Relaxed point defects in SbP2AsGa4 (I-4)

Each is one defect in a periodic cell, named by the atoms that it adds and removes. Nearby atoms may have rearranged, and its site needn't be the most stable one. Unless it was free, the lattice is the bulk crystal's, which may come from another functional.

One interstitial As atom (As7Ga24P12Sb6, charge +2, atomic moments summing to 0.5 μB), loosely relaxed in r2SCAN+rVV10:
49
Lattice="2.8291 -8.4874 -5.6325 2.8291 8.4874 -5.6325 8.4874 -2.8291 5.6325" pbc="T T T"
Sb 5.655 -0.094 -11.157
As 5.683 -2.848 -8.379
P 8.581 -0.09 -8.315
As 5.627 2.839 -8.34
Ga 4.31 -4.389 -7.004
Ga 7.011 -1.307 -7.001
Ga 4.275 1.224 -7.01
P 5.722 -5.665 -5.575
Sb 8.518 -2.822 -5.561
P 5.684 0.008 -5.592
Sb 8.496 2.799 -5.632
Sb 2.845 2.856 -5.617
P 5.64 5.66 -5.628
Sb 2.819 -2.788 -5.546
P 11.368 0.001 -5.499
Ga 6.971 -4.297 -4.108
Ga 10.058 -1.364 -4.072
Ga 4.427 -1.329 -4.129
Ga 6.949 1.363 -4.136
Ga 4.389 4.312 -4.14
Ga 4.626 -7.104 -4.049
Ga 12.551 -4.368 -4.048
As 8.375 5.572 -2.873
As 8.518 -5.663 -2.775
P 5.698 -2.799 -2.784
As 8.509 0.033 -2.78
As 2.882 0.054 -2.81
P 5.678 2.848 -2.793
P 11.31 -2.856 -2.739
P 11.18 3.031 -2.645
Ga 9.755 -9.872 -1.687
Ga 1.584 -1.483 -1.468
Ga 7.215 -7.196 -1.415
Ga 9.81 -4.105 -1.395
Ga 4.244 -4.041 -1.42
Ga 7.167 -1.522 -1.424
Ga 4.226 1.58 -1.431
Ga 9.797 1.572 -1.371
Ga 7.111 4.081 -1.375
P 8.492 -2.803 0.032
Sb 5.668 0.004 0.021
P 8.471 2.832 0.071
As 10.934 -8.816 0.425
Ga 7.174 -4.132 1.428
Ga 4.09 -1.473 1.434
Ga 9.796 -1.472 1.458
Ga 7.204 1.47 1.492
Ga 9.605 -6.861 1.696
P 8.519 -0.002 2.818

One interstitial Sb atom (As6Ga24P12Sb7, charge +1), loosely relaxed in r2SCAN+rVV10:
49
Lattice="2.8291 -8.4874 -5.6325 2.8291 8.4874 -5.6325 8.4874 -2.8291 5.6325" pbc="T T T"
As 5.565 -2.856 -8.59
Ga 7.088 -1.228 -7.78
Ga 4.297 1.328 -7.207
Ga 4.26 -4.312 -7.091
P 5.61 -5.585 -5.686
Sb 14.032 -2.807 -5.681
P 7.766 -0.666 -5.72
P 11.249 -0.066 -5.655
P 5.592 5.665 -5.671
Sb 8.428 2.799 -5.586
Sb 8.506 -2.972 -5.28
Sb 5.466 0.06 -5.273
Ga 4.296 -6.933 -4.346
Ga 12.507 -4.272 -4.224
Ga 4.362 4.303 -4.223
Ga 10.151 -1.388 -4.051
Ga 6.796 -4.432 -4.026
Ga 4.113 -1.584 -3.876
Ga 6.969 1.581 -3.825
P 5.777 -8.357 -3.214
As 2.803 -5.636 -2.892
As 8.548 -0.002 -2.755
P 11.245 2.827 -2.82
As 8.443 -5.708 -2.732
P 5.605 -2.917 -2.679
P 11.336 -2.889 -2.741
As 2.705 0.029 -2.721
P 5.573 3.029 -2.676
Ga 9.809 -9.702 -1.527
Ga 7.164 -1.562 -1.48
Ga 7.003 -7.302 -1.435
Ga 4.093 -4.179 -1.385
Ga 9.783 -4.098 -1.414
Ga 1.362 -1.555 -1.43
Ga 4.129 1.603 -1.446
Ga 9.803 1.589 -1.396
Ga 7.101 4.286 -1.432
Sb 5.714 0.056 -0.128
Sb 11.211 -5.697 0.024
P 8.449 -2.823 0.023
Sb 11.309 -0.009 -0.031
P 8.401 2.89 -0.026
Ga 4.187 -1.476 1.229
Ga 9.642 -7.166 1.432
Ga 9.737 -1.464 1.442
Ga 7.155 1.524 1.447
Ga 7.159 -4.174 1.453
As 5.617 -2.754 2.754
P 8.479 0.061 2.774

One interstitial Sb atom (As6Ga24P12Sb7, charge +3), relaxed in r2SCAN+rVV10:
49
Lattice="2.8291 -8.4874 -5.6325 2.8291 8.4874 -5.6325 8.4874 -2.8291 5.6325" pbc="T T T"
As 5.653 -2.832 -8.448
P 8.464 0 -8.426
Ga 4.38 -4.367 -7.067
Ga 6.925 -1.233 -7.122
Ga 4.331 1.307 -7.092
P 5.694 -5.67 -5.599
Sb 8.489 -5.647 -5.592
Sb 8.491 -2.697 -5.635
P 5.643 0.023 -5.625
P 5.624 5.649 -5.608
Sb 2.837 8.463 -5.611
Ga 4.352 -1.352 -4.25
Ga 6.97 1.327 -4.194
Ga 4.35 4.314 -4.165
Ga 4.371 -7.019 -4.14
Ga 12.592 -4.297 -4.142
Ga 10.116 -1.32 -4.141
Ga 6.769 -4.099 -4.017
As 2.704 -0.148 -2.938
As 2.835 -5.636 -2.823
As 8.475 -5.65 -2.759
P 11.352 -2.807 -2.813
As 8.507 -0.008 -2.838
P 5.693 2.84 -2.832
P 11.287 2.821 -2.816
P 5.526 -2.703 -2.71
Ga 4.027 1.349 -1.659
Ga 7.334 4.321 -1.636
Ga 9.915 -4.079 -1.467
Ga 7.212 -1.567 -1.501
Ga 9.829 1.528 -1.473
Ga 9.872 -9.762 -1.389
Ga 7.094 -7.254 -1.417
Ga 4.123 -4.113 -1.41
Ga 1.422 -1.609 -1.426
P 8.504 -2.861 -0.057
P 8.505 -8.476 -0.004
Sb 11.309 -5.713 -0.023
Sb 5.655 -5.643 -0.01
Sb 5.665 -0.111 -0.004
Sb 11.318 0 -0.006
P 8.483 2.818 0.016
Ga 7.262 -4.207 1.401
Ga 9.76 -1.514 1.385
Ga 9.752 -7.134 1.476
Ga 4.017 -1.473 1.475
Ga 7.376 1.273 1.615
As 5.8 -2.686 2.674
P 8.63 -0.124 2.925

One interstitial Sb atom (As6Ga24P12Sb7, charge -1), loosely relaxed in r2SCAN+rVV10:
49
Lattice="2.8291 -8.4874 -5.6325 2.8291 8.4874 -5.6325 8.4874 -2.8291 5.6325" pbc="T T T"
As 6.785 -3.273 -7.865
Ga 7.251 -1.118 -7.054
Ga 4.323 1.335 -7.018
Ga 3.84 -4.625 -6.935
P 5.596 -5.618 -5.711
P 5.686 -0.038 -5.695
Sb 14.117 -2.854 -5.622
P 11.294 0.006 -5.627
Sb 2.807 2.911 -5.576
Sb 8.645 -2.758 -5.545
Ga 6.944 -4.256 -4.281
Ga 12.247 -4.048 -4.294
Ga 4.665 4.247 -4.305
Ga 4.387 -6.971 -4.214
Ga 4.384 -1.356 -4.226
Ga 6.997 1.228 -4.227
Ga 10.085 -1.243 -4.056
Sb 1.741 5.084 -3.409
P 5.685 2.626 -2.95
P 5.747 -8.387 -2.877
As 8.48 -5.598 -2.855
P 5.679 -2.821 -2.888
As 2.77 -0.023 -2.874
As 8.337 5.54 -2.861
As 2.822 -5.654 -2.834
As 8.485 0.006 -2.783
P 11.212 2.812 -2.814
P 11.276 -2.689 -2.716
Ga 4.218 -4.094 -1.551
Ga 6.939 4.017 -1.563
Ga 7.198 -7.157 -1.481
Ga 9.793 -4.056 -1.462
Ga 1.417 -1.58 -1.502
Ga 7.098 -1.538 -1.472
Ga 4.095 1.565 -1.544
Ga 9.622 -9.956 -1.434
Ga 9.745 1.606 -1.398
Sb 5.639 -5.681 -0.055
P 2.897 -2.797 -0.137
Sb 5.601 0.037 -0.066
P 8.298 2.891 -0.08
P 8.421 -2.815 -0.009
Sb 11.192 -5.633 0.064
Ga 7.15 -4.19 1.43
Ga 4.097 -1.463 1.408
Ga 9.694 -7.137 1.509
Ga 9.686 -1.458 1.463
Ga 7.155 1.479 1.452
P 8.168 -0.21 2.833

One interstitial Sb atom (As6Ga24P12Sb7, charge -3), loosely relaxed in r2SCAN+rVV10:
49
Lattice="2.8291 -8.4874 -5.6325 2.8291 8.4874 -5.6325 8.4874 -2.8291 5.6325" pbc="T T T"
Sb 5.636 0.03 -11.203
Ga 6.548 0.976 -8.958
As 5.604 -2.69 -8.36
P 8.462 -0.122 -8.209
Ga 4.689 0.669 -7.447
Sb 4.408 3.157 -7.258
Ga 4.305 -4.32 -7.093
Ga 6.98 -1.348 -6.822
P 5.516 -5.671 -5.645
Sb 8.421 2.866 -5.611
P 5.651 5.719 -5.575
P 11.247 0.024 -5.5
Sb 8.451 -2.907 -5.441
P 5.596 -0.07 -5.432
Ga 12.488 -4.298 -4.229
Ga 6.766 -4.382 -4.126
Ga 4.301 -1.422 -4.062
Ga 9.994 -1.327 -4.052
Ga 6.896 1.395 -4.144
Ga 4.326 4.46 -4.076
As 3.716 -5.182 -3.759
As 8.364 -5.688 -2.753
P 11.193 -2.912 -2.797
P 5.644 2.914 -2.838
P 5.699 -2.761 -2.711
As 2.794 0.003 -2.745
As 8.474 0.093 -2.74
As 8.416 5.787 -2.75
Ga 4.123 -4.117 -1.505
Ga 4.109 1.721 -1.486
Ga 9.706 -4.094 -1.419
Ga 1.424 -1.53 -1.387
Ga 7.097 -1.421 -1.401
Ga 9.758 1.691 -1.376
Ga 7.05 4.206 -1.426
Ga 9.781 -9.677 -1.317
Ga 7.085 -7.227 -1.341
Sb 11.202 -5.628 0.009
P 8.38 -2.777 0.028
Sb 5.537 0.097 0.007
P 8.329 2.879 0.006
Sb 10.969 0.231 0.388
Ga 7.072 -4.071 1.522
Ga 4.012 -1.387 1.521
Ga 7.11 1.503 1.5
Ga 9.706 -7.139 1.59
Ga 9.617 -1.558 1.613
P 8.372 -5.52 2.838
P 8.382 0.041 2.889

One interstitial Sb atom (As6Ga24P12Sb7, charge +2, atomic moments summing to 0.5 μB), relaxed in r2SCAN+rVV10:
49
Lattice="2.8291 -8.4874 -5.6325 2.8291 8.4874 -5.6325 8.4874 -2.8291 5.6325" pbc="T T T"
As 5.676 -2.863 -8.481
P 8.45 -0.034 -8.463
Ga 4.356 -4.357 -7.097
Ga 6.948 -1.278 -7.125
Ga 4.312 1.257 -7.128
P 5.651 0.011 -5.652
P 5.633 -5.631 -5.595
Sb 8.476 -2.8 -5.641
Sb 8.413 2.833 -5.592
P 5.626 5.657 -5.632
Sb 8.672 -5.819 -4.822
Ga 4.359 -7.005 -4.163
Ga 12.632 -4.325 -4.176
Ga 10.06 -1.349 -4.198
Ga 4.279 -1.237 -4.228
Ga 6.884 1.347 -4.157
Ga 4.381 4.28 -4.201
Ga 6.59 -4.012 -4.111
P 11.314 -2.849 -2.867
As 8.517 0.021 -2.875
As 2.829 -5.65 -2.829
As 2.791 0.029 -2.82
P 5.654 2.832 -2.799
P 5.46 -2.596 -2.732
As 7.955 -5.331 -2.419
Ga 10.011 1.533 -1.635
Ga 9.86 -4.068 -1.461
Ga 7.245 -1.563 -1.528
Ga 1.476 -1.547 -1.468
Ga 4.147 1.566 -1.484
Ga 7.199 4.124 -1.531
Ga 9.808 -9.796 -1.448
Ga 6.984 -7.317 -1.351
Ga 4.134 -4.094 -1.437
P 8.703 2.809 -0.167
Sb 11.332 -5.661 -0.064
P 8.492 -8.495 -0.025
P 8.516 -2.805 -0.009
Sb 5.64 -0.123 -0.022
Sb 0.007 -0.005 -0.011
Sb 11.332 -0.023 -0.042
Ga 7.86 1.011 1.089
Ga 9.821 -7.151 1.388
Ga 7.243 -4.192 1.391
Ga 4.062 -1.543 1.501
Ga 9.788 -1.493 1.452
P 8.59 -5.628 2.698
As 5.711 -2.832 2.766
P 8.58 -0.099 2.913

One interstitial Sb atom (As6Ga24P12Sb7, charge -2, atomic moments summing to 0.5 μB), loosely relaxed in r2SCAN+rVV10:
49
Lattice="2.8291 -8.4874 -5.6325 2.8291 8.4874 -5.6325 8.4874 -2.8291 5.6325" pbc="T T T"
Ga 6.594 0.858 -9.009
As 5.57 -2.674 -8.377
P 8.478 -0.191 -8.188
Ga 4.722 0.616 -7.507
Sb 4.53 3.129 -7.446
Ga 4.268 -4.258 -7.088
Ga 6.955 -1.37 -6.804
P 5.57 -5.501 -5.614
Sb 14.113 -2.846 -5.606
Sb 8.404 2.842 -5.588
P 5.666 5.694 -5.585
P 11.253 0.007 -5.531
Sb 8.479 -2.869 -5.425
P 5.577 -0.046 -5.44
Ga 12.451 -4.285 -4.241
Ga 6.848 -4.297 -4.055
Ga 6.838 1.416 -4.104
Ga 4.316 4.48 -4.068
Ga 4.308 -1.374 -4.031
Ga 10.003 -1.297 -4.041
As 3.877 -5.336 -3.879
P 11.176 -2.905 -2.781
P 5.56 2.914 -2.77
P 11.15 2.987 -2.802
As 8.36 -5.681 -2.697
P 5.681 -2.731 -2.686
As 2.759 0.022 -2.734
As 8.443 0.104 -2.743
As 8.413 5.751 -2.732
Ga 4.151 -4.167 -1.54
Ga 9.709 -4.088 -1.366
Ga 1.418 -1.572 -1.4
Ga 7.085 -1.399 -1.374
Ga 4.062 1.648 -1.396
Ga 9.712 1.713 -1.394
Ga 7.025 4.189 -1.404
Ga 9.807 -9.7 -1.345
Ga 7.057 -7.25 -1.334
P 8.382 -2.746 0.048
P 8.297 2.862 0.029
Sb 11.202 -5.617 0.086
Sb 5.528 0.081 0.075
Sb 11.083 0.245 0.232
Ga 9.6 -7.075 1.544
Ga 7.055 -4.056 1.503
Ga 4.015 -1.446 1.54
Ga 7.091 1.519 1.542
Ga 9.67 -1.484 1.558
P 8.408 0.062 2.883

One interstitial Ga atom (As6Ga25P12Sb6, charge +3), relaxed in r2SCAN+rVV10:
49
Lattice="2.8291 -8.4874 -5.6325 2.8291 8.4874 -5.6325 8.4874 -2.8291 5.6325" pbc="T T T"
As 5.702 -2.842 -8.404
Ga 4.406 1.208 -7.205
Ga 7.053 -1.145 -7.003
Ga 4.327 -4.401 -6.919
P 5.694 -5.684 -5.565
Sb 2.816 -2.808 -5.602
Sb 8.436 -2.834 -5.619
P 5.615 0.034 -5.596
P 11.279 0.027 -5.619
Sb 8.468 2.845 -5.623
Ga 12.565 -4.141 -4.229
Ga 10 -1.322 -4.194
Ga 6.943 1.365 -4.169
Ga 4.465 4.292 -4.181
Ga 4.373 -6.993 -4.141
Ga 6.923 -4.308 -4.121
Ga 4.395 -1.369 -4.146
P 5.653 -8.462 -2.811
As 2.827 -5.616 -2.814
P 5.661 -2.826 -2.79
P 11.262 -2.792 -2.808
As 2.866 -0.022 -2.789
As 8.456 -0.014 -2.816
P 5.647 2.799 -2.802
As 8.471 -5.625 -2.749
Ga 9.795 1.596 -1.568
Ga 1.482 -1.559 -1.462
Ga 7.051 4.201 -1.547
Ga 9.735 -9.772 -1.403
Ga 7.109 -7.189 -1.432
Ga 4.178 -4.081 -1.43
Ga 9.845 -4.096 -1.423
Ga 7.147 -1.57 -1.444
Ga 4.17 1.552 -1.426
P 2.821 -2.806 -0.002
P 8.479 -2.841 0.001
Sb 0.046 0.05 -0.043
Sb 5.637 -0.045 -0.022
Sb 11.329 -0.024 -0.04
P 8.434 2.888 -0.031
Ga 7.214 -4.19 1.444
Ga 7.034 1.515 1.444
Ga 9.811 1.495 1.434
Ga 9.746 -7.135 1.456
Ga 9.782 -1.596 1.483
Ga 4.076 -1.475 1.478
P 8.501 -5.636 2.804
As 5.671 -2.813 2.784
P 8.529 -0.027 2.848

One interstitial Ga atom (As6Ga25P12Sb6, charge +1), relaxed in r2SCAN+rVV10:
49
Lattice="2.8291 -8.4874 -5.6325 2.8291 8.4874 -5.6325 8.4874 -2.8291 5.6325" pbc="T T T"
As 5.659 -2.837 -8.439
P 8.482 0.006 -8.446
Ga 4.359 -4.392 -7.062
Ga 6.969 -1.241 -7.106
Ga 4.305 1.288 -7.093
P 5.695 -5.669 -5.62
Ga 8.497 -5.65 -5.577
Sb 8.489 -2.751 -5.641
P 5.641 0.015 -5.633
P 5.63 5.654 -5.611
Sb 2.842 8.468 -5.614
Ga 4.385 -6.999 -4.166
Ga 12.597 -4.319 -4.163
Ga 4.358 -1.355 -4.221
Ga 10.069 -1.323 -4.16
Ga 6.941 1.347 -4.189
Ga 4.367 4.3 -4.165
Ga 6.842 -4.185 -4.075
As 2.756 -0.084 -2.894
As 8.491 -5.656 -2.786
As 2.834 -5.65 -2.811
P 5.572 -2.752 -2.755
P 11.331 -2.821 -2.83
As 8.491 0.004 -2.822
P 5.677 2.833 -2.821
P 11.301 2.822 -2.824
Ga 4.098 1.434 -1.572
Ga 7.25 4.237 -1.558
Ga 9.885 -4.096 -1.464
Ga 7.174 -1.563 -1.473
Ga 9.827 1.553 -1.455
Ga 9.866 -9.765 -1.411
Ga 7.123 -7.222 -1.437
Ga 4.141 -4.099 -1.422
Ga 1.448 -1.586 -1.447
P 8.498 -8.48 -0.005
Sb 5.652 -5.652 -0.01
Sb 11.32 -5.697 -0.023
P 8.502 -2.854 -0.043
Sb 5.665 -0.059 -0.012
Sb 11.308 -0.001 -0.005
P 8.476 2.822 0.007
Ga 7.242 -4.194 1.417
Ga 9.757 -1.51 1.414
Ga 9.766 -7.139 1.464
Ga 4.07 -1.473 1.457
Ga 7.309 1.347 1.559
As 5.752 -2.747 2.734
P 8.583 -0.084 2.887

P in place of one Ga atom (As6Ga23P13Sb6, charge +1, atomic moments summing to 0.5 μB), loosely relaxed in r2SCAN+rVV10:
48
Lattice="2.8291 -8.4874 -5.6325 2.8291 8.4874 -5.6325 8.4874 -2.8291 5.6325" pbc="T T T"
As 5.554 2.876 -8.493
As 5.669 -2.867 -8.423
Ga 4.272 -4.418 -7.072
Ga 6.998 -1.274 -7.109
Ga 4.286 1.268 -7.09
Sb 8.469 -2.842 -5.657
P 5.662 0.005 -5.659
Sb 2.891 -8.444 -5.577
P 5.633 -5.734 -5.597
P 11.271 0.012 -5.648
Sb 2.833 2.841 -5.642
P 5.672 5.638 -5.635
Ga 6.92 -4.318 -4.161
Ga 4.398 -1.364 -4.207
Ga 10.015 -1.353 -4.183
Ga 6.934 1.347 -4.183
Ga 4.393 4.297 -4.173
P 4.442 -6.993 -4.125
Ga 12.609 -4.312 -4.108
P 5.682 -8.538 -2.908
As 2.848 -0.006 -2.85
As 8.492 -5.654 -2.827
P 5.654 -2.828 -2.825
P 11.302 -2.821 -2.821
As 8.491 0.008 -2.823
P 5.668 2.828 -2.809
Ga 7.113 -7.196 -1.491
Ga 4.172 -4.115 -1.483
Ga 9.833 -4.102 -1.463
Ga 7.152 -1.557 -1.47
Ga 1.536 -1.537 -1.45
Ga 4.192 1.513 -1.473
Ga 9.836 1.564 -1.457
Ga 9.849 -9.707 -1.431
Ga 7.152 4.103 -1.449
Sb 5.649 -5.655 -0.015
Sb 11.302 -5.662 -0.01
P 8.496 -2.826 -0.014
Sb 5.693 -0.004 -0.013
P 8.523 2.857 0.006
Ga 9.67 -7.069 1.436
Ga 7.216 -4.159 1.445
Ga 4.177 -1.535 1.428
Ga 9.769 -1.481 1.442
Ga 7.226 1.504 1.447
P 8.464 -5.598 2.845
P 8.486 -0.003 2.797
As 5.707 -2.836 2.853

Ga in place of one P atom (As6Ga25P11Sb6, charge -1, atomic moments summing to 0.6 μB), relaxed in r2SCAN+rVV10:
48
Lattice="2.8291 -8.4874 -5.6325 2.8291 8.4874 -5.6325 8.4874 -2.8291 5.6325" pbc="T T T"
Sb 5.66 -0.004 -11.249
As 5.701 -2.85 -8.445
P 8.496 -0.006 -8.437
As 5.625 2.829 -8.421
Ga 4.333 -4.381 -7.077
Ga 7.047 -1.317 -7.083
Ga 4.287 1.256 -7.072
P 5.663 -0.047 -5.68
P 5.607 -5.675 -5.571
Sb 8.536 -2.85 -5.627
P 11.317 -0.007 -5.626
Ga 6.937 -4.307 -4.188
Ga 10.038 -1.357 -4.166
Ga 4.371 -1.334 -4.179
Ga 6.893 1.336 -4.24
Ga 4.41 4.316 -4.248
Ga 4.352 -7.009 -4.127
Ga 12.625 -4.319 -4.133
As 8.501 -5.665 -2.83
P 5.653 -2.826 -2.833
P 11.314 -2.839 -2.808
As 2.8 -0.009 -2.808
As 8.468 0.007 -2.838
Ga 5.659 2.821 -2.772
P 11.286 2.827 -2.823
Ga 9.867 -9.74 -1.453
Ga 7.156 -7.207 -1.462
Ga 4.179 -4.096 -1.462
Ga 9.822 -4.103 -1.454
Ga 1.453 -1.547 -1.486
Ga 7.119 -1.536 -1.466
Ga 4.112 1.597 -1.455
Ga 9.798 1.554 -1.473
Ga 7.199 4.065 -1.463
Sb 5.662 -5.669 -0.019
Sb 11.308 -5.659 -0.004
P 2.831 -2.79 -0.037
P 8.472 -2.819 -0.007
Sb 5.631 0.008 -0.01
Sb 11.3 0.006 -0.019
P 8.54 2.84 0.052
Ga 7.225 1.471 1.432
Ga 9.751 -7.136 1.46
Ga 7.188 -4.161 1.452
Ga 4.129 -1.486 1.466
Ga 9.764 -1.477 1.452
P 8.506 0.014 2.82
As 5.694 -2.804 2.856

Ga in place of one As atom (As5Ga25P12Sb6, charge -1, atomic moments summing to 0.6 μB), loosely relaxed in r2SCAN+rVV10:
48
Lattice="2.8291 -8.4874 -5.6325 2.8291 8.4874 -5.6325 8.4874 -2.8291 5.6325" pbc="T T T"
As 5.656 -2.83 -8.461
Ga 4.324 1.3 -7.169
Ga 4.322 -4.388 -7.088
Ga 6.995 -1.264 -7.098
P 5.695 -5.678 -5.669
Sb 2.847 -8.472 -5.626
Sb 2.829 -2.874 -5.598
Sb 8.476 -2.832 -5.642
P 5.633 -0.005 -5.641
P 11.283 0.004 -5.632
Sb 2.828 2.791 -5.631
Ga 4.38 -6.934 -4.171
Ga 6.919 -4.308 -4.182
Ga 12.586 -4.293 -4.181
Ga 4.399 -1.361 -4.171
Ga 10.034 -1.366 -4.174
Ga 6.945 1.34 -4.21
Ga 4.382 4.307 -4.199
P 5.641 -8.486 -2.833
Ga 2.876 -5.668 -2.795
As 8.472 -5.676 -2.817
P 11.279 -2.867 -2.795
P 5.688 -2.818 -2.79
As 2.846 -0.006 -2.804
As 8.507 0.013 -2.814
P 5.68 2.827 -2.845
P 11.316 2.828 -2.796
Ga 7.096 -7.216 -1.467
Ga 4.103 -4.069 -1.517
Ga 7.168 -1.549 -1.455
Ga 4.216 1.563 -1.48
Ga 7.135 4.106 -1.463
Ga 9.825 -9.762 -1.435
Ga 9.818 -4.137 -1.446
Ga 1.481 -1.553 -1.437
Ga 9.851 1.555 -1.43
Sb 5.635 -5.634 -0.036
P 2.846 -2.796 0.035
P 8.497 -2.842 0.021
Sb 5.666 -0.011 -0.003
P 8.479 2.832 0.003
Ga 9.736 -7.179 1.489
Ga 7.199 -4.196 1.454
Ga 4.104 -1.464 1.483
Ga 9.768 -1.476 1.481
Ga 7.209 1.474 1.457
As 5.665 -2.824 2.824
P 8.474 -0.002 2.83

Sb in place of one Ga atom (As12Ga47P24Sb13, charge +2), loosely relaxed in r2SCAN+rVV10:
96
Lattice="-8.4874 -8.4874 -5.6325 8.4874 -8.4874 -5.6325 5.6583 -5.6583 11.2651" pbc="T T T"
Sb 1.509 -15.506 -9.827
As -0.121 -14.075 -8.336
Ga -4.316 -12.607 -7.105
Ga 1.393 -12.545 -7.038
Sb 2.816 -14.153 -5.61
Sb -2.838 -14.132 -5.617
P -0.009 -11.304 -5.624
P 5.651 -11.322 -5.635
Sb -2.822 -8.484 -5.624
Sb 2.815 -8.486 -5.628
Ga 4.372 -18.306 -4.183
Ga 1.261 -15.631 -4.155
Ga -1.264 -12.667 -4.171
Ga 4.379 -12.665 -4.164
Ga -4.344 -10.019 -4.216
Ga 1.273 -9.962 -4.168
Ga -1.26 -7.008 -4.174
Ga 4.36 -7.01 -4.177
Ga 6.881 -10.02 -4.11
As 2.821 -16.981 -2.81
P 5.651 -14.151 -2.815
P -0.005 -14.147 -2.808
As -2.822 -11.326 -2.802
As 2.816 -11.325 -2.818
As 8.48 -11.344 -2.811
P -0.001 -8.486 -2.81
P 5.625 -8.496 -2.811
As -2.816 -5.658 -2.815
As 2.817 -5.663 -2.818
P -5.602 -8.583 -2.734
Ga 4.121 -21.015 -1.508
Ga -1.487 -15.425 -1.46
Ga 4.162 -15.416 -1.464
Ga 1.476 -12.876 -1.453
Ga -1.475 -9.76 -1.456
Ga 1.478 -7.215 -1.451
Ga 7.117 -12.885 -1.443
Ga 4.155 -9.782 -1.447
Ga 9.777 -9.813 -1.41
Ga 7.07 -7.281 -1.399
Ga -4.144 -7.169 -1.416
Ga -1.471 -4.103 -1.447
Sb 5.655 -16.957 0.004
P 8.483 -14.153 -0.003
P 2.828 -14.145 -0.002
Sb 0.001 -11.316 0.001
Sb 5.653 -11.316 0.002
P -2.823 -8.491 0.001
P 2.823 -8.489 -0.001
P 8.476 -8.495 0.024
Sb -0.006 -5.665 0.001
P 2.827 -2.85 -0.003
Ga 4.048 -18.406 1.407
Ga 1.556 -15.495 1.44
Ga -1.565 -12.795 1.431
Ga 4.104 -12.802 1.446
Ga 9.741 -12.794 1.448
Ga 7.208 -15.481 1.462
Ga 7.197 -9.851 1.473
Ga 1.555 -9.838 1.452
Ga 4.093 -7.15 1.457
Ga -1.561 -7.132 1.455
Ga 1.548 -4.196 1.451
P 2.817 -16.964 2.828
P 8.487 -16.957 2.824
As -0.008 -14.143 2.792
As 5.651 -14.144 2.817
As 11.307 -14.149 2.805
P -2.835 -11.314 2.796
P 2.836 -11.315 2.808
P 8.482 -11.322 2.82
As 0.006 -8.479 2.806
As 5.652 -8.487 2.817
P 2.825 -5.661 2.812
Ga 1.384 -12.635 4.129
Ga -1.395 -9.995 4.13
Ga 4.313 -15.695 4.173
Ga 9.962 -15.683 4.194
Ga 7.001 -12.596 4.173
Ga 4.313 -10.047 4.174
Ga 9.943 -10.034 4.175
Ga 1.345 -6.929 4.175
Ga 4.302 -4.395 4.171
P 5.654 -11.322 5.627
P 11.289 -11.315 5.634
P 0.076 -11.229 5.558
Sb 2.834 -8.483 5.625
Sb 8.476 -8.484 5.638
P 5.653 -5.662 5.624
Sb 2.838 -2.839 5.64
Ga 6.931 -9.979 7.075
Ga 1.314 -9.923 7.133
Ga 4.387 -7.003 7.084
P 5.654 -8.495 8.439
Ga 7.195 -7.261 9.755
Sb 5.531 -5.771 11.145

Ga in place of one Sb atom (As12Ga49P24Sb11, charge -2), relaxed in r2SCAN+rVV10:
96
Lattice="-8.4874 -8.4874 -5.6325 8.4874 -8.4874 -5.6325 5.6583 -5.6583 11.2651" pbc="T T T"
Ga 1.447 -15.629 -9.951
As 0.019 -14.163 -8.483
Ga 1.352 -18.26 -7.118
Ga -4.327 -12.575 -7.076
Ga 1.326 -12.607 -7.11
Sb 2.823 -19.796 -5.622
Sb -2.823 -14.146 -5.644
Sb 2.824 -14.145 -5.636
P 0.002 -11.315 -5.63
P 5.671 -11.303 -5.621
Sb -2.842 -8.484 -5.628
Ga 7.045 -9.832 -4.318
Ga 4.405 -18.333 -4.167
Ga 1.272 -15.634 -4.189
Ga -1.28 -12.664 -4.175
Ga 4.392 -12.655 -4.195
Ga -4.411 -9.968 -4.173
Ga 1.279 -9.958 -4.184
Ga -1.283 -7.005 -4.18
Ga 4.402 -7.001 -4.171
As 2.827 -16.979 -2.818
P 0.002 -14.147 -2.814
P 5.661 -14.141 -2.821
As -2.832 -11.31 -2.815
As 2.833 -11.311 -2.818
As 8.464 -11.298 -2.845
P -5.669 -8.471 -2.828
P 0.003 -8.479 -2.813
P 5.666 -8.502 -2.835
As -2.835 -5.656 -2.814
As 2.828 -5.653 -2.821
Ga 4.185 -15.423 -1.462
Ga 1.483 -12.863 -1.454
Ga 7.161 -12.859 -1.475
Ga -1.477 -9.761 -1.453
Ga 4.187 -9.738 -1.467
Ga -4.188 -7.228 -1.468
Ga 7.138 -7.208 -1.491
Ga -1.488 -4.079 -1.466
Ga -1.479 -15.418 -1.441
Ga 1.477 -7.194 -1.448
Ga 4.313 -21.186 -1.316
Sb 5.651 -16.987 0.002
P 2.831 -14.15 -0.005
P -2.824 -14.141 0.016
P 8.482 -14.146 0
Sb -0.003 -11.319 0.012
Sb 5.66 -11.314 -0.009
P -2.825 -8.481 0
P 2.828 -8.479 0.004
P 8.485 -8.49 -0.017
Sb 0.002 -5.636 0.005
P 2.812 -2.814 -0.009
Ga 7.212 -15.509 1.449
Ga 4.105 -12.792 1.448
Ga -1.544 -7.131 1.448
Ga 4.091 -18.476 1.464
Ga 1.541 -15.473 1.476
Ga -1.551 -12.793 1.491
Ga 9.779 -12.821 1.468
Ga 1.554 -9.829 1.458
Ga 7.218 -9.835 1.45
Ga 4.107 -7.126 1.455
Ga 1.564 -4.153 1.469
P 2.824 -16.973 2.818
P 8.486 -16.981 2.819
As -0.019 -14.165 2.847
As 5.656 -14.153 2.813
P -2.843 -11.321 2.836
P 2.831 -11.315 2.816
P 8.494 -11.318 2.814
As -0.001 -8.483 2.824
As 5.661 -8.484 2.817
P 2.835 -5.652 2.826
As 11.335 -14.124 2.85
Ga 4.298 -15.698 4.186
Ga 9.991 -15.711 4.166
Ga 1.325 -12.586 4.166
Ga 7.012 -12.598 4.173
Ga -1.344 -10.062 4.176
Ga 4.305 -10.035 4.181
Ga 9.973 -10.048 4.195
Ga 1.356 -6.933 4.183
Ga 4.314 -4.376 4.195
Ga -2.827 -14.143 5.632
Sb 8.5 -14.146 5.629
P -0.01 -11.33 5.641
P 5.661 -11.321 5.625
P 11.327 -11.328 5.62
Sb 8.486 -8.488 5.648
Sb 2.836 -8.481 5.651
Ga 1.26 -9.981 7.073
Ga 6.91 -9.958 7.101
Ga 4.384 -7.001 7.12
P 5.673 -8.477 8.467
Ga 7.002 -7.101 9.947
